Relaxed structures: Ibam SiSe2(010) on Pm-3m KMnF3(100)

1 cell of SiSe2(010) on 1 of KMnF3(100), with [100] along [011]; the film is strained by +0.4% and −2.2% in the plane and +2.4% along its normal. The learned potential PET-MAD placed the film on the substrate, for up to three pairs of terminations. DFT then relaxed up to 6 Å on each side of the interface, with the rest of the substrate held and the rest of the film rigid, and the same atoms of each slab alone.

The interface (30 F, 10 K, 10 Mn, 16 Se and 8 Si atoms), relaxed in r2SCAN+rVV10:
74
Lattice="5.8731 0 0 0 5.8731 0 0 0 51.2" pbc="T T F"
F 5.864 0.002 6.623
F 2.938 2.936 6.625
K 2.943 0.005 6.836
K 0 2.938 6.838
F 1.47 1.468 8.627
F 4.404 1.468 8.63
Mn 2.935 2.936 8.571
F 1.469 4.408 8.624
F 4.406 4.405 8.628
Mn 5.872 5.872 8.57
F 0.002 0 10.561
K 2.934 0.001 10.614
F 2.935 2.936 10.563
K 5.871 2.937 10.616
Mn 0 0 12.537
F 1.468 1.468 12.537
F 4.405 1.468 12.537
Mn 2.937 2.937 12.537
F 1.468 4.405 12.537
F 4.405 4.405 12.537
F 0 0 14.614
K 2.937 0 14.614
K 0 2.937 14.614
F 2.937 2.937 14.614
Mn 0 0 16.69
F 1.468 1.468 16.69
F 4.405 1.468 16.69
Mn 2.937 2.937 16.69
F 1.468 4.405 16.69
F 4.405 4.405 16.69
F 0 0 18.767
K 2.937 0 18.767
K 0 2.937 18.767
F 2.937 2.937 18.767
F 1.469 1.467 20.787
F 1.465 4.404 20.786
Mn 0.003 0 20.855
F 4.405 1.471 20.893
Mn 2.93 2.937 20.855
F 4.401 4.408 20.892
F 0.135 0.002 22.931
F 2.796 2.94 22.931
K 2.912 0.002 22.979
K 0.016 2.939 22.98
F 4.404 1.469 24.829
F 4.399 4.405 24.829
Mn 5.866 0.002 24.976
Mn 2.935 2.938 24.976
F 1.467 1.473 25.065
F 1.462 4.411 25.065
Se 5.718 0.013 27.805
Se 3.065 2.95 27.801
Si 4.396 1.486 28.955
Si 4.397 4.413 28.956
Se 3.127 0.013 30.146
Se 5.671 2.949 30.153
Se 2.707 2.957 32.587
Se 0.197 5.872 32.589
Si 1.452 1.478 33.796
Si 1.453 4.414 33.816
Se 2.704 0.023 35.027
Se 0.2 2.937 35.027
Se 5.644 0.021 37.521
Se 3.134 2.936 37.523
Si 4.388 4.415 38.731
Si 4.39 1.478 38.751
Se 3.137 0 39.961
Se 5.641 2.959 39.962
Se 0.197 0 42.519
Se 2.704 2.938 42.521
Si 1.446 1.47 43.737
Si 1.452 4.405 43.737
Se 2.682 0.005 44.971
Se 0.211 2.939 44.967

The strained slab of Ibam SiSe2(010) alone (16 Se and 8 Si atoms), relaxed in r2SCAN+rVV10:
24
Lattice="5.8731 0 0 0 5.8731 0 0 0 30.72" pbc="T T F"
Se 5.618 0.048 6.667
Se 3.146 2.983 6.67
Si 4.382 1.515 7.899
Si 4.385 4.449 7.899
Se 3.133 0.045 9.118
Se 5.64 2.982 9.115
Se 0.194 0.043 11.67
Se 2.704 3.001 11.668
Si 1.449 1.522 12.878
Si 1.45 4.458 12.898
Se 2.701 0.066 14.109
Se 0.197 2.98 14.108
Se 5.641 0.064 16.603
Se 3.131 2.979 16.605
Si 4.387 1.522 17.832
Si 4.386 4.459 17.812
Se 3.134 0.043 19.043
Se 5.638 3.003 19.043
Se 0.194 0.044 21.601
Se 2.702 2.981 21.603
Si 1.443 1.513 22.819
Si 1.449 4.449 22.819
Se 0.208 2.983 24.048
Se 2.679 0.049 24.053

The interface (30 F, 10 K, 10 Mn, 16 Se and 8 Si atoms), relaxed in r2SCAN+rVV10:
74
Lattice="5.8731 0 0 0 5.8731 0 0 0 51.84" pbc="T T F"
Mn 5.871 0.001 6.82
F 1.468 1.473 6.768
F 4.406 1.469 6.767
Mn 2.934 2.937 6.82
F 1.464 4.411 6.768
F 4.401 4.406 6.767
K 2.941 0.003 8.707
K 0 2.944 8.71
F 5.87 0 8.778
F 2.935 2.936 8.778
F 1.467 1.47 10.749
F 4.403 1.468 10.749
F 1.468 4.409 10.748
F 4.407 4.403 10.749
Mn 5.872 -0.001 10.752
Mn 2.934 2.935 10.753
F 0 0 12.72
K 2.937 0 12.72
K 0 2.937 12.72
F 2.937 2.937 12.72
Mn 0 0 14.797
F 1.468 1.468 14.797
F 4.405 1.468 14.797
Mn 2.937 2.937 14.797
F 1.468 4.405 14.797
F 4.405 4.405 14.797
F 0 0 16.873
K 2.937 0 16.873
K 0 2.937 16.873
F 2.937 2.937 16.873
Mn 0 0 18.95
F 1.468 1.468 18.95
F 4.405 1.468 18.95
Mn 2.937 2.937 18.95
F 1.468 4.405 18.95
F 4.405 4.405 18.95
K 0.004 2.934 20.946
K 2.939 5.871 20.947
F 0.012 0.001 20.992
F 2.929 2.93 20.995
F 4.408 4.399 22.949
F 1.483 1.455 22.981
F 4.409 1.464 22.959
F 1.473 4.397 22.976
Mn 0.005 5.867 23.05
Mn 2.944 2.931 23.064
K 0.008 2.918 24.833
K 2.961 5.852 24.844
F 5.84 0.003 25.07
F 2.961 2.953 25.107
Se 1.411 1.442 27.766
Se 4.77 4.347 27.785
Si 0.16 2.893 29.011
Si 0.166 5.829 28.97
Se 4.768 1.41 30.195
Se 1.446 4.37 30.181
Se 1.853 1.394 32.664
Se 4.363 4.352 32.661
Si 3.107 2.873 33.871
Si 3.109 5.809 33.891
Se 4.36 1.417 35.102
Se 1.856 4.331 35.102
Se 1.426 1.415 37.596
Se 4.789 4.33 37.598
Si 0.172 2.873 38.825
Si 0.171 5.81 38.806
Se 4.792 1.395 40.036
Se 1.423 4.354 40.037
Se 1.852 1.395 42.594
Se 4.36 4.332 42.596
Si 3.102 2.864 43.812
Si 3.108 5.8 43.812
Se 4.338 1.4 45.046
Se 1.866 4.334 45.041
